Relaxed structures: amorphous SiO2/HfO2 with an oxide layer of 50% Ba and 50% Zr

Each slab has the added oxide between SiO2 below and HfO2 above. Learned potentials melted, quenched and relaxed it. DFT then relaxed only its middle, for up to 12 steps.

A slab (Ba4Hf24O108Si24Zr4), relaxed in r2SCAN:
164
Lattice="10.5 0 0 0 10.5 0 0 0 30" pbc="T T F"
O 2.996 5.014 5.293
O 5.246 6.572 5.633
O 5.366 3.873 5.694
Si 4.455 5.193 5.996
O 7.318 8.254 6.228
O 0.257 4.085 6.257
O 7.016 1.911 6.433
Si 1.819 4.564 6.36
O 10.146 8.079 6.582
Si 5.887 7.631 6.718
O 3.101 0.407 6.814
O 2.465 3.141 6.882
Si 5.922 2.995 6.954
O 1.563 6.036 7.024
O 4.772 8.794 6.971
Si 8.675 8.676 7.066
O 8.685 10.321 7.115
O 2.119 8.527 7.4
Si 8.118 1.306 7.466
Si 0.922 7.451 7.463
Si 3.418 9.474 7.547
Si 3.167 1.871 7.562
O 9.255 2.443 7.577
O 4.739 2.2 7.71
Si 10.026 3.853 7.711
O 4.248 5.209 7.654
O 6.521 4.073 8.045
O 9.201 5.213 8.111
O 6.17 6.789 8.092
O 8.483 7.932 8.492
Si 5.619 5.339 8.564
O 7.323 1.287 8.881
O 0.644 3.569 8.865
O 2.486 1.594 9.017
Si 9.276 6.598 9.01
O 0.328 7.123 8.956
O 3.622 9.763 9.15
Si 3.269 0.589 10.07
O 5.444 5.374 10.123
O 8.898 2.829 10.214
Si 7.993 1.474 10.415
Si 10.448 3.281 10.369
Ba 6.588 8.74 10.455
O 4.727 1.083 10.572
O 8.902 6.525 10.572
O 8.583 0.072 10.906
O 0.084 4.654 11.184
O 0.507 2.096 11.263
O 3.152 6.045 11.273
O 2.408 0.525 11.412
O 6.882 1.881 11.547
Si 4.747 5.839 11.54
Si 10.04 6.063 11.706
O 0.79 7.073 11.87
O 3.077 8.619 11.885
Si 5.527 1.121 12.006
O 5.474 7.157 12.057
Si 2.402 7.196 12.191
Si 1.701 1.712 12.28
O 2.623 3.064 12.34
O 4.915 4.535 12.496
O 5.689 10.105 12.544
O 9.173 5.997 13.046
Si 3.978 3.401 13.14
O 4.801 1.989 13.166
Ba 9.555 10.258 13.474
Zr 4.365 8.671 13.561
O 1.196 1.187 13.685
O 2.883 7.018 13.746
O 10.282 7.899 14.518
Si 9.628 6.442 14.552
O 3.694 3.811 14.679
O 5.633 7.71 14.863
O 3.452 9.653 14.947
O 0.17 5.211 15.022
O 6.903 3.631 15.206
O 8.809 1.622 15.498
O 8.323 6.455 15.515
Ba 2.684 1.408 15.93
Zr 5.225 4.359 15.895
Ba 1.837 7.869 15.998
Si 8.021 2.916 16.132
O 7.649 9.412 16.13
Zr 6.902 7.557 16.271
Si 0.091 4.53 16.523
O 9.054 4.045 16.64
O 4.82 2.889 17.028
Zr 8.635 0.288 17.088
O 0.931 3.243 17.13
O 5.619 6.003 17.053
O 10.498 9.913 17.131
O 7.359 2.203 17.446
O 0.638 5.812 17.365
O 7.394 0.081 18.744
O 6.923 7.847 18.669
O 1.794 0.906 18.795
O 1.671 7.998 18.844
O 9.691 1.025 18.922
Hf 5.77 2.745 18.865
O 6.976 4.462 18.901
O 4.719 0.814 18.985
O 4.442 4.445 18.985
O 4.437 7.946 18.988
O 9.636 7.948 18.991
Hf 0.456 2.594 19.093
Hf 0.511 9.694 19.128
O 9.949 4.412 19.197
Hf 5.741 6.125 19.183
Hf 0.359 6.355 19.248
Hf 5.769 9.538 19.38
O 1.99 2.873 20.328
Hf 3.18 0.926 20.377
O 7.21 2.48 20.393
Hf 8.344 4.323 20.441
O 1.999 6.003 20.373
Hf 3.055 7.933 20.432
Hf 8.344 0.811 20.493
Hf 8.291 7.872 20.487
Hf 3.276 4.408 20.567
O 1.995 9.712 20.643
O 7.198 6.16 20.658
O 4.489 2.639 20.887
O 9.721 2.566 20.924
O 4.493 6.181 20.934
O 7.096 9.522 20.91
O 4.439 9.654 20.949
O 9.737 9.693 20.863
O 9.686 6.208 20.96
O 3.31 0.905 22.597
O 8.561 0.905 22.586
O 3.311 4.383 22.595
O 8.562 4.382 22.587
O 3.324 7.893 22.592
O 8.575 7.893 22.582
O 0.591 0.895 22.792
O 5.839 0.895 22.791
O 0.592 4.388 22.793
O 5.84 4.389 22.791
O 0.602 7.892 22.783
O 5.85 7.893 22.779
Hf 4.723 2.642 23.083
Hf 9.975 2.641 23.076
Hf 4.735 6.141 23.073
Hf 9.988 6.14 23.069
Hf 4.735 9.643 23.075
Hf 9.987 9.642 23.067
Hf 2.065 0.893 24.183
Hf 7.318 0.894 24.175
Hf 2.067 4.388 24.182
Hf 7.318 4.388 24.175
Hf 2.073 7.89 24.176
Hf 7.324 7.891 24.167
O 3.369 6.141 24.546
O 8.619 6.14 24.538
O 3.369 9.644 24.547
O 8.62 9.645 24.536
O 0.917 2.641 24.605
O 3.361 2.644 24.564
O 6.17 2.643 24.604
O 8.612 2.643 24.555
O 0.928 6.145 24.6
O 6.179 6.146 24.596
O 0.927 9.638 24.599
O 6.181 9.64 24.597

A slab (Ba4Hf24O108Si24Zr4), relaxed in r2SCAN:
164
Lattice="10.5 0 0 0 10.5 0 0 0 30" pbc="T T F"
O 10.183 8.895 5.381
O 0.717 1.18 5.605
O 10.373 3.712 5.73
O 9.416 6.224 5.653
O 7.665 4.291 6.002
O 4.187 0.811 6.099
O 5.076 3.48 6.144
Si 9.2 7.764 6.147
Si 0.645 10.102 6.077
O 7.568 8.087 6.201
O 2.205 9.547 6.232
O 2.51 2.918 6.281
Si 9.216 4.729 6.306
Si 0.905 2.618 6.407
O 4.89 8.663 6.554
Si 3.995 2.358 6.673
O 5.842 6.102 6.712
Si 6.223 4.49 6.75
Si 3.746 9.859 6.773
Si 6.169 7.696 7.01
O 10.27 10.38 7.41
O 9.73 7.758 7.682
O 9.373 4.705 7.937
O 0.59 2.769 8.027
O 4.166 2.169 8.294
O 6.368 3.982 8.278
Si 9.988 9.17 8.424
O 3.679 10.112 8.393
O 6.127 0.39 8.575
O 6.428 7.874 8.634
Si 10.389 3.931 8.949
O 0.977 9.071 9.044
Si 4.596 0.791 9.056
O 8.571 9.499 9.101
O 1.146 5.027 9.159
O 3.746 6.396 9.197
Si 5.193 7.163 9.626
Si 7.417 0.007 9.709
Si 6.369 4.409 9.853
O 8.096 1.472 9.955
Si 2.37 5.764 9.961
O 6.087 5.961 10.182
O 10.11 3.143 10.322
O 7.865 4.105 10.388
O 4.455 0.619 10.64
O 4.777 8.358 10.649
Si 1.278 8.579 10.558
O 1.726 7.061 10.668
Si 8.598 2.748 10.798
O 5.41 3.533 10.805
O 2.43 9.63 10.932
O 2.772 4.713 11.112
Si 4.003 9.655 11.231
O 7.118 9.921 11.245
O 0.044 8.884 11.514
Ba 1.056 1.384 12.114
O 8.792 2.438 12.36
Si 5.62 3.688 12.457
Si 2.724 4.5 12.735
O 3.967 9.824 12.799
O 6.216 2.23 12.898
Si 7.45 9.59 12.864
O 6.55 4.853 12.957
O 4.124 3.703 13.087
O 8.659 8.538 13.128
Si 10.306 8.864 13.188
O 1.639 3.479 13.313
O 2.729 5.911 13.484
Si 7.689 2.035 13.554
O 7.824 0.429 13.684
O 6.175 8.96 13.664
O 0.188 10.315 13.689
O 0.602 7.661 13.896
Si 4.694 9.426 14.176
Ba 8.07 5.627 14.733
O 7.978 2.832 14.886
O 3.896 8.249 14.97
Zr 2.183 6.92 15.1
O 4.46 0.178 15.163
Ba 3.218 2.889 15.531
O 0.509 6.241 16.216
O 3.426 5.516 16.317
O 1.748 8.627 16.352
O 6.29 6.837 16.454
O 8.741 8.735 16.565
Zr 3.511 9.642 16.771
O 2.55 0.916 17.003
Ba 8.066 1.822 17.218
Zr 0.04 8.155 17.316
O 1.362 3.332 17.443
O 8.947 4.414 17.408
O 5.586 9.788 17.352
Zr 7.037 8.381 17.467
Hf 4.828 5.994 17.623
Hf 0.346 4.971 17.795
O 3.912 7.834 17.908
O 6.167 4.525 18.231
O 9.3 6.789 18.519
O 0.214 9.83 18.459
Hf 1.708 1.632 18.64
O 1.231 6.898 18.745
O 6.013 1.684 18.878
O 10.182 1.884 18.907
Hf 7.925 5.175 19.002
O 6.681 6.908 19.039
O 3.285 9.999 19.031
O 7.159 9.488 19.32
Hf 5.286 10.351 19.412
O 3.811 5.947 19.526
O 2.852 2.928 19.611
O 10.301 4.629 19.8
Hf 3.093 7.956 19.782
O 7.998 3.426 20.205
Hf 10.429 6.847 20.422
Hf 10.354 10.064 20.38
O 5.007 8.508 20.531
Hf 6.181 2.631 20.617
Hf 9.865 2.683 20.651
Hf 3.191 4.489 20.683
Hf 7.12 7.965 20.666
O 9.088 8.537 20.709
O 1.265 8.574 20.663
O 1.133 1.105 20.844
O 8.372 6.154 20.982
O 5.196 0.916 21.132
O 8.8 0.937 21.069
O 5.08 4.17 21.126
O 1.657 5.836 21.152
O 3.295 2.175 22.699
O 6.795 2.172 22.7
O 10.301 2.177 22.701
O 3.294 7.424 22.698
O 6.798 7.421 22.695
O 10.306 7.426 22.699
O 3.292 4.897 22.896
O 6.794 4.894 22.892
O 10.296 4.897 22.892
O 3.296 10.147 22.899
O 6.795 10.144 22.893
O 10.297 10.147 22.898
Hf 1.546 0.762 23.185
Hf 5.045 0.76 23.184
Hf 8.545 0.759 23.185
Hf 1.544 6.014 23.182
Hf 5.043 6.009 23.178
Hf 8.544 6.009 23.18
Hf 3.291 3.424 24.285
Hf 6.792 3.423 24.284
Hf 10.295 3.426 24.285
Hf 3.296 8.673 24.285
Hf 6.795 8.671 24.282
Hf 10.298 8.675 24.287
O 1.545 2.132 24.658
O 5.043 2.127 24.657
O 8.541 2.128 24.656
O 1.541 4.574 24.711
O 5.044 4.569 24.706
O 8.543 4.57 24.707
O 1.545 7.38 24.658
O 5.046 7.376 24.651
O 8.546 7.378 24.651
O 1.547 9.823 24.715
O 5.047 9.817 24.709
O 8.544 9.819 24.71

A slab (Ba4Hf24O108Si24Zr4), relaxed in r2SCAN:
164
Lattice="10.5 0 0 0 10.5 0 0 0 30" pbc="T T F"
O 1.71 0.561 5.47
O 2.025 3.406 5.598
O 8.828 3.955 5.909
O 2.77 6.049 5.86
O 9.518 6.581 5.85
O 10.242 9.147 5.944
O 4.935 7.755 5.973
O 2.35 8.626 5.978
Si 1.447 2 6.191
O 10.325 1.927 6.314
Si 1.227 9.735 6.314
O 7.623 1.511 6.419
Si 3.375 7.465 6.428
O 7.717 8.217 6.525
Si 2.111 4.739 6.574
Si 9.323 7.994 6.632
Si 8.882 2.516 6.686
Si 9.522 5.212 6.693
Si 6.15 8.318 6.945
O 5.924 9.937 7.037
O 0.576 4.932 7.072
Si 6.875 0.625 7.585
O 2.175 1.933 7.649
O 3.033 4.495 7.87
O 1.116 10.161 7.903
O 8.635 5.38 8.06
O 3.365 7.484 8.054
O 9.944 7.774 8.139
O 8.842 2.826 8.284
O 5.944 7.46 8.325
O 8.086 10.448 8.43
O 5.98 1.523 8.577
Si 1.67 0.915 8.801
Si 8.258 4.146 9.036
Si 4.543 7.228 9.143
O 6.67 3.954 9.259
Si 3.441 4.466 9.414
Si 5.795 2.66 9.699
O 4.259 3.114 9.668
Si 10.317 8.143 9.691
O 2.671 0.033 9.796
O 4.352 5.76 9.768
O 0.939 1.885 9.919
Si 8.276 10.348 10.03
O 1.416 8.212 10.055
O 9.754 9.628 10.12
O 4.192 8.36 10.222
O 2.094 4.349 10.313
O 8.986 4.32 10.433
Si 2.754 9.062 10.503
O 9.55 7.138 10.704
O 7.11 9.391 10.658
O 8.36 1.219 10.858
Si 1.577 2.973 11.035
O 6.073 2.114 11.186
O 2.677 2.251 11.915
O 0.354 3.481 12.027
Si 9.309 4.052 11.977
O 2.776 9.12 12.132
Si 7.301 1.675 12.329
Si 9.241 7.141 12.327
Si 6.95 9.232 12.287
Ba 0.22 0.244 12.425
O 7.71 7.801 12.645
O 8.38 2.93 12.655
O 9.165 5.515 12.718
O 5.401 9.24 12.758
O 7.717 0.046 12.884
O 4.543 4.628 12.85
Zr 4.403 2.778 13.154
O 10.304 7.968 13.154
Si 3.888 9.117 13.397
O 6.232 1.945 13.55
Ba 2.266 5.463 13.922
O 3.371 10.489 14.155
O 3.883 7.836 14.362
O 3.096 3.044 14.587
Ba 6.41 5.846 14.685
O 0.661 0.54 14.776
Si 2.144 0.062 15.298
O 5.473 3.654 15.717
Ba 9.976 8.426 15.928
O 2.018 9.078 15.868
O 8.797 2.367 16.034
O 8.528 6.04 16.203
O 2.028 6.432 16.308
O 2.392 1.151 16.422
Zr 3.692 2.788 16.535
Zr 0.18 1.892 16.608
O 5.281 1.28 16.679
Hf 6.914 2.644 16.686
O 1.598 3.597 16.712
O 5.099 6.7 16.696
Hf 3.455 7.826 16.663
O 10.362 0.137 17.527
Hf 1.866 5.172 17.921
O 3.832 4.35 17.988
O 6.95 4.306 17.972
Hf 8.641 5.782 18.104
O 9.921 7.451 18.168
O 3.854 9.281 18.181
O 6.906 1.715 18.502
O 10.396 2.382 18.526
O 10.489 5 18.524
O 3.261 6.806 18.523
Hf 5.075 0.608 18.624
O 3.521 1.88 18.563
Hf 5.285 5.874 18.623
O 7.023 7.006 18.603
Zr 10.427 0.529 19.547
O 5.905 9.717 19.749
O 1.377 9.453 19.779
O 1.94 4.294 19.901
O 8.998 9.489 19.914
Hf 7.085 3.077 20
Hf 3.633 3.208 20.025
O 8.592 4.351 20
Hf 10.454 7.944 19.989
Hf 3.243 8.272 19.952
Hf 10.489 3.557 20.108
O 5.345 4.336 20.078
Hf 7.235 8.374 20.089
O 5.084 7.141 20.354
O 1.381 1.742 20.521
O 5.186 1.749 20.489
O 8.856 1.788 20.517
O 1.712 7.014 20.512
O 8.755 6.95 20.568
O 3.445 2.952 22.14
O 6.945 2.96 22.145
O 10.439 2.956 22.134
O 3.454 8.201 22.135
O 6.96 8.208 22.139
O 10.444 8.202 22.13
O 3.452 0.425 22.327
O 6.95 0.429 22.334
O 10.447 0.429 22.324
O 3.45 5.673 22.335
O 6.949 5.68 22.342
O 10.449 5.674 22.331
Hf 1.698 1.541 22.613
Hf 5.2 1.544 22.625
Hf 8.698 1.548 22.619
Hf 1.699 6.787 22.617
Hf 5.2 6.792 22.624
Hf 8.702 6.795 22.621
Hf 3.446 4.203 23.727
Hf 6.947 4.21 23.731
Hf 10.446 4.204 23.723
Hf 3.452 9.455 23.718
Hf 6.955 9.457 23.724
Hf 10.45 9.456 23.713
O 1.701 0.101 24.138
O 5.2 0.101 24.148
O 8.703 0.107 24.145
O 1.691 2.907 24.088
O 5.193 2.91 24.101
O 8.698 2.914 24.097
O 1.7 8.159 24.083
O 5.205 8.16 24.094
O 8.71 8.164 24.096
O 1.697 5.35 24.151
O 5.194 5.353 24.155
O 8.699 5.358 24.152

A slab (Ba4Hf24O108Si24Zr4), relaxed in r2SCAN:
164
Lattice="10.5 0 0 0 10.5 0 0 0 30" pbc="T T F"
O 8.546 9.016 5.373
O 9.991 1.163 5.57
O 8.214 6.169 5.602
O 1.482 3.083 5.998
O 9.409 3.753 6.015
Si 7.879 7.685 6.136
Si 9.007 10.452 6.124
O 6.736 4.058 6.198
O 7.59 0.715 6.341
O 2.165 5.665 6.282
O 6.249 7.796 6.291
Si 10.462 2.546 6.359
Si 8.198 4.75 6.445
O 4.088 3.887 6.619
O 3.49 7.952 6.585
Si 2.477 4.132 6.766
O 5.176 10.099 6.807
Si 4.969 8.501 7.029
Si 5.566 3.624 7.247
Si 2.273 7.023 7.18
O 0.841 7.789 7.229
Si 6.334 0.602 7.359
O 9.816 9.944 7.449
O 5.664 2.043 7.559
O 8.616 7.689 7.574
O 10.492 2.224 7.941
Si 10.016 8.405 7.95
O 8.33 4.993 8.062
O 2.137 4.033 8.351
O 5.89 4.426 8.646
O 4.992 8.235 8.618
O 6.987 0.029 8.724
O 2.608 6.528 8.705
Si 7.31 4.896 9.326
Si 10.043 1.732 9.434
O 8.427 1.975 9.48
Si 2.203 5.198 9.497
O 10.25 8.246 9.52
O 6.856 6.403 9.631
Si 5.875 7.649 9.863
O 10.388 0.246 10.022
Si 7.23 1.024 10.02
O 0.779 5.414 10.268
O 7.003 8.715 10.323
O 5.936 1.864 10.567
O 0.203 2.663 10.576
O 3.294 4.84 10.63
O 7.96 4.378 10.717
Si 10.479 9.281 10.725
O 4.885 7.389 11.075
O 7.724 0.342 11.407
O 1.36 8.976 11.471
Zr 0.199 4.222 11.685
Si 7.655 9.24 11.671
O 9.274 8.914 11.809
Si 5.613 2.267 12.121
O 4.207 3.023 12.198
Si 3.381 4.414 12.196
Si 7.603 4.552 12.336
O 6.826 3.185 12.717
O 1.848 4.16 12.733
O 6.881 5.881 12.81
O 6.91 8.614 12.936
O 9.119 4.545 12.991
Zr 5.157 7.251 13.031
Si 1.821 8.648 13.016
O 5.516 0.999 13.129
O 4.053 5.495 13.168
O 3.368 8.24 13.178
O 0.898 7.51 13.716
O 1.626 10.093 13.776
Ba 8.888 7.272 14.046
Si 5.455 0.854 14.732
O 5.045 7.39 15.142
O 6.149 9.983 15.241
O 3.929 0.857 15.365
O 1.014 2.243 15.362
Ba 2.605 6.295 15.37
Hf 1.889 0.135 15.579
O 6.128 2.081 15.591
Ba 8.904 2.282 15.989
O 10.312 10.29 16
O 3.419 3.468 16.067
O 2.924 9.04 16.296
Zr 4.942 8.88 16.412
Si 1.928 2.971 16.474
O 8.41 7.63 16.705
Zr 4.656 2.175 17.109
O 7.15 5.173 17.178
O 1.271 4.218 17.267
O 2.219 1.572 17.416
Hf 9.683 9.15 17.419
Si 7.341 6.766 17.57
O 5.965 7.594 17.74
O 0.634 7.918 17.685
O 5.143 0.263 17.788
O 6.319 2.509 18.352
O 2.987 6.436 18.711
O 8.865 2.928 18.769
O 3.621 3.18 18.837
O 8.176 9.857 18.765
O 0.063 10.399 18.806
Hf 7.375 4.202 18.972
O 7.982 6.399 19.092
Hf 6.546 0.498 19.248
Hf 2.05 4.684 19.183
O 2.631 9.83 19.179
Hf 1.753 7.893 19.343
Hf 1.557 1.103 19.412
O 0.88 3.047 19.748
O 0.614 5.952 19.848
O 5.665 9.338 20.002
O 5.921 4.33 20.343
Ba 5.215 6.81 20.363
O 0.106 8.295 20.523
Hf 9.613 2.705 20.636
Hf 9.365 6.594 20.638
Hf 9.377 9.933 20.562
O 5.325 1.246 20.666
Hf 4.437 3.066 20.66
Hf 3.985 10.027 20.681
O 8.105 1.154 20.909
O 8.584 4.591 20.913
O 0.176 0.982 20.989
O 2.853 1.279 21.024
O 2.989 4.525 21.036
O 3.011 8.222 21.089
O 8.178 8.204 21.154
O 4.119 2.924 22.736
O 9.369 2.925 22.743
O 4.121 6.423 22.735
O 9.372 6.421 22.742
O 4.12 9.92 22.734
O 9.372 9.922 22.743
O 1.591 2.927 22.931
O 6.844 2.928 22.934
O 1.594 6.426 22.933
O 6.845 6.428 22.936
O 1.593 9.927 22.934
O 6.845 9.929 22.934
Hf 2.707 1.178 23.219
Hf 7.959 1.178 23.226
Hf 2.708 4.677 23.219
Hf 7.959 4.678 23.228
Hf 2.709 8.177 23.22
Hf 7.96 8.178 23.227
Hf 0.124 2.926 24.325
Hf 5.372 2.927 24.32
Hf 0.124 6.426 24.325
Hf 5.372 6.427 24.321
Hf 0.124 9.926 24.326
Hf 5.372 9.926 24.319
O 1.27 1.178 24.747
O 4.077 1.175 24.69
O 6.518 1.177 24.747
O 9.329 1.178 24.699
O 1.272 4.676 24.746
O 4.079 4.678 24.691
O 6.519 4.676 24.748
O 9.329 4.678 24.701
O 1.271 8.178 24.746
O 4.079 8.175 24.692
O 6.519 8.179 24.747
O 9.331 8.174 24.7

A slab (Ba4Hf24O108Si24Zr4), relaxed in r2SCAN:
164
Lattice="10.5 0 0 0 10.5 0 0 0 30" pbc="T T F"
O 1.194 2.421 5.457
O 9.444 0.815 5.817
O 1.853 4.984 5.84
O 3.773 2.955 5.883
O 1.628 7.661 5.935
O 5.391 8.342 6.091
O 7.312 9.922 6.116
O 5.031 0.62 6.231
Si 2.246 3.444 6.175
O 3.962 6.274 6.161
O 1.341 10.381 6.236
Si 0.433 1.247 6.279
O 9.752 8.802 6.406
Si 2.404 6.354 6.53
O 6.418 5.698 6.662
Si 0.856 8.887 6.673
Si 5.823 9.786 6.705
Si 8.786 10.09 6.669
Si 4.861 2.137 6.79
O 6.269 3.005 6.801
Si 5.295 6.881 6.805
Si 6.443 4.4 7.654
O 0.125 1.775 7.782
O 2.088 3.343 7.774
O 2.34 6.485 8.159
O 4.353 1.982 8.341
O 1.108 8.76 8.271
O 5.719 9.681 8.334
O 8.699 10.322 8.284
O 5.27 7.155 8.407
O 5.158 4.375 8.65
O 7.704 4.504 8.685
Si 0.986 2.712 8.762
Si 1.553 7.498 9.173
Si 5.941 8.342 9.262
O 0.121 3.906 9.41
Si 4.792 3.052 9.523
O 7.516 8.306 9.592
O 0.25 6.599 9.679
Si 9.947 5.251 9.848
Si 8.388 9.693 9.758
O 6.336 2.642 9.938
O 1.536 1.836 9.995
Si 7.51 3.799 10.297
O 2.454 7.852 10.424
O 3.383 10.407 10.475
O 3.781 3.489 10.641
O 5.045 8.392 10.583
O 9.68 9.253 10.623
O 7.583 0.258 10.692
O 8.665 2.684 10.764
O 8.713 5.207 10.78
Si 3.575 8.896 11.016
Si 2.248 0.906 11.108
Si 8.231 1.404 11.658
O 6.63 4.344 11.65
O 1.225 10.324 11.708
Si 10.268 9.774 12.085
O 2.824 1.666 12.397
Ba 4.013 5.323 12.415
O 9.408 0.641 12.474
O 3.489 8.589 12.59
O 7.392 2.059 12.913
Si 6.491 3.43 13.02
O 4.981 2.846 13.157
O 10.271 8.701 13.238
O 4.884 0.152 13.32
O 6.044 8.193 13.272
Si 4.032 1.536 13.472
Si 4.747 9.017 13.62
Ba 8.178 7.11 13.653
O 6.824 4.504 14.144
O 3.42 1.645 14.939
O 4.097 8.639 15.042
O 4.204 5.112 15.126
Ba 8.004 1.076 15.541
O 1.37 4.786 15.603
Ba 1.337 8.623 15.709
O 8.272 8.874 15.795
O 8.161 5.739 16.049
O 5.98 2.83 16.111
Si 2.907 5.008 16.124
Zr 6.234 4.91 16.173
O 5.783 0.046 16.327
Zr 4.523 1.601 16.618
O 6.077 7.008 16.674
O 10.183 6.987 16.744
O 8.943 3.28 16.801
Zr 10.116 4.995 16.817
O 2.84 6.518 16.84
Zr 4.996 8.766 16.881
O 3.306 3.751 17.132
O 3.32 10.095 17.14
Hf 8.204 7.593 17.165
O 6.454 4.503 18.286
O 6.645 8.935 18.444
O 9.344 1.37 18.592
O 4.068 1.687 18.631
O 1.244 5.014 18.577
O 9.13 5.098 18.635
O 9.227 8.76 18.583
O 6.816 1.501 18.691
Hf 8.18 3.211 18.706
O 1.51 8.641 18.679
O 1.611 1.605 18.805
Hf 2.527 6.795 18.816
O 4.145 8.128 18.853
Hf 2.743 10.381 19.049
Hf 2.816 3.412 19.134
Hf 8.137 10.359 19.15
O 3.822 5.382 19.397
Hf 0.157 1.56 20.235
Hf 5.469 1.586 20.216
Hf 5.627 4.913 20.15
Hf 0.05 8.519 20.228
Hf 5.591 8.619 20.194
O 9.497 3.263 20.306
Hf 10.456 5.141 20.252
O 4.319 10.311 20.312
O 4.324 3.255 20.493
O 9.53 6.867 20.542
O 6.849 3.291 20.642
O 1.565 6.798 20.638
O 6.354 6.781 20.593
O 9.489 10.31 20.622
O 1.501 3.357 20.706
O 1.504 10.3 20.707
O 6.803 10.28 20.715
O 0.357 1.553 22.349
O 0.355 5.055 22.348
O 5.605 5.055 22.35
O 0.356 8.555 22.348
O 5.605 8.552 22.348
O 5.607 1.552 22.351
O 2.885 1.546 22.546
O 8.134 1.547 22.546
O 2.884 5.045 22.545
O 8.134 5.045 22.547
O 2.884 8.546 22.545
O 8.134 8.546 22.545
Hf 1.771 3.296 22.833
Hf 7.021 3.297 22.835
Hf 1.772 6.796 22.831
Hf 7.021 6.796 22.834
Hf 1.771 10.296 22.834
Hf 7.021 10.296 22.833
Hf 4.357 1.545 23.935
Hf 9.608 1.547 23.935
Hf 4.356 5.045 23.934
Hf 9.608 5.046 23.933
Hf 4.357 8.544 23.933
Hf 9.607 8.546 23.934
O 0.403 3.301 24.304
O 5.652 3.3 24.306
O 0.403 6.801 24.304
O 5.652 6.801 24.307
O 0.403 10.301 24.307
O 5.653 10.298 24.306
O 3.211 3.295 24.36
O 8.462 3.296 24.362
O 3.212 6.795 24.358
O 8.463 6.796 24.359
O 3.212 10.295 24.36
O 8.462 10.296 24.358

A slab (Ba4Hf24O108Si24Zr4), relaxed in r2SCAN:
164
Lattice="10.5 0 0 0 10.5 0 0 0 29" pbc="T T F"
O 4.05 3.231 5.05
O 6.595 4.036 5.123
O 1.349 4.02 5.303
O 7.47 6.649 5.314
O 6.12 1.372 5.46
O 3.249 5.728 5.533
O 5.039 7.69 5.468
Si 5.555 2.891 5.635
O 9.084 4.483 5.722
O 6.96 9.418 5.67
Si 2.902 4.169 5.783
Si 7.578 5.099 5.887
Si 6.583 7.89 5.95
O 8.576 0.774 6.142
Si 0.034 3.964 6.287
Si 3.808 7.034 6.297
Si 7.029 0.372 6.396
O 2.605 8.134 6.407
O 0.534 10.145 6.639
O 0.008 2.388 6.675
Si 9.966 0.881 6.952
O 5.448 2.96 7.242
Si 1.488 8.949 7.293
O 2.979 3.756 7.374
O 6.995 5.216 7.423
O 0.316 5.029 7.479
O 6.71 7.757 7.574
O 4.504 6.445 7.671
O 0.514 7.755 7.849
O 6.599 0.377 8.021
Si 6.077 6.374 8.141
Si 4.164 3.02 8.198
O 2.411 9.719 8.379
O 9.461 0.794 8.481
Si 0.559 6.25 8.49
O 3.743 1.508 8.607
Si 3.47 0.021 9.236
O 2.009 6.062 9.188
O 4.808 9.591 9.19
O 9.816 5.958 9.445
Si 6.327 10.069 9.382
O 4.445 3.981 9.481
Si 9.681 1.897 9.77
O 9.062 3.434 9.778
O 6.032 6.404 9.758
O 7.221 8.808 9.925
O 0.728 2.114 10.246
Zr 3.502 5.682 10.325
O 6.378 0.71 10.577
Si 9.187 4.999 10.687
Si 7.061 7.351 10.665
O 3.054 10.383 10.815
O 8.952 0.919 10.883
O 8.307 6.478 11.074
O 3.612 7.63 11.064
O 2.781 4.391 11.59
O 0.023 4.928 11.634
Si 7.592 0.754 11.667
Si 3.49 9.076 11.757
Hf 1.02 3.272 11.853
O 8.091 4.324 11.941
O 6.351 7.594 12.096
Ba 4.621 2.664 12.412
O 4.892 9.659 12.42
O 7.518 9.919 12.601
O 7.304 1.956 12.74
O 9.871 2.538 12.778
Si 8.431 3.168 13.011
O 2.494 8.976 13.021
Si 6.225 8.955 12.976
O 1.853 2.31 13.462
O 5.493 4.917 13.598
Ba 7.854 6.244 13.989
O 8.267 3.711 14.544
O 6.425 8.546 14.491
Si 2.428 9.619 14.505
O 1.046 10.492 14.525
Si 1.086 1.624 14.729
O 3.721 0.033 14.872
O 4.921 2.855 15.073
Si 5.067 4.506 15.078
O 0.578 4.46 15.342
Ba 8.493 10.238 15.306
O 10.106 1.857 15.382
O 3.599 5.031 15.576
O 2.294 8.455 15.63
O 9.658 7.999 15.756
O 2.076 1.964 15.992
Hf 9.516 3.663 16.189
O 6.145 5.105 16.177
Zr 4.282 1.41 16.32
Ba 4.844 8.094 16.485
Hf 2.067 4.362 16.604
O 5.948 0.379 16.692
Zr 0.66 8.117 16.846
O 1.499 6.152 17.346
O 8.841 5.247 17.396
O 3.268 0.071 17.703
O 0.473 3.21 17.749
O 5.683 2.829 17.832
O 8.27 2.798 17.847
O 3.151 2.925 17.81
O 0.512 10.036 17.784
O 8.272 10.247 17.855
Hf 6.884 4.54 17.994
Zr 1.546 1.33 18.143
Hf 6.906 1.191 18.338
O 3.797 6.506 18.43
O 6.913 6.528 18.598
O 0.093 7.683 18.859
O 5.342 8.68 19.158
Hf 1.882 6.386 19.334
Hf 8.978 6.477 19.303
Hf 9.46 10.021 19.376
O 0.062 1.383 19.54
Hf 4.268 3.032 19.48
Hf 9.705 3.28 19.471
Hf 3.966 10.008 19.522
O 5.283 1.112 19.594
O 5.485 4.645 19.587
O 0.116 5.123 19.636
Hf 5.213 6.718 19.704
O 2.727 1.325 19.928
O 8.115 4.596 19.917
O 8.098 1.135 19.993
O 2.764 4.659 19.997
O 2.665 8.296 19.983
O 8.337 8.321 19.995
O 4.064 3.009 21.598
O 9.313 3.011 21.592
O 4.061 6.507 21.591
O 9.311 6.509 21.586
O 4.066 10.013 21.597
O 9.315 10.014 21.59
O 1.533 3.01 21.791
O 6.782 3.008 21.79
O 1.53 6.51 21.78
O 6.781 6.509 21.78
O 1.536 10.012 21.791
O 6.783 10.009 21.787
Hf 2.65 1.262 22.081
Hf 7.899 1.259 22.075
Hf 2.647 4.762 22.075
Hf 7.897 4.76 22.069
Hf 2.647 8.259 22.073
Hf 7.897 8.259 22.067
Hf 0.058 3.01 23.18
Hf 5.311 3.008 23.183
Hf 0.058 6.51 23.172
Hf 5.31 6.507 23.175
Hf 0.061 10.009 23.178
Hf 5.312 10.007 23.182
O 9.26 4.765 23.548
O 4.013 8.258 23.547
O 9.262 8.261 23.543
O 1.204 1.26 23.605
O 4.013 1.262 23.561
O 6.456 1.256 23.601
O 9.261 1.262 23.552
O 1.203 4.763 23.599
O 4.011 4.763 23.552
O 6.455 4.76 23.597
O 1.205 8.257 23.597
O 6.456 8.255 23.597
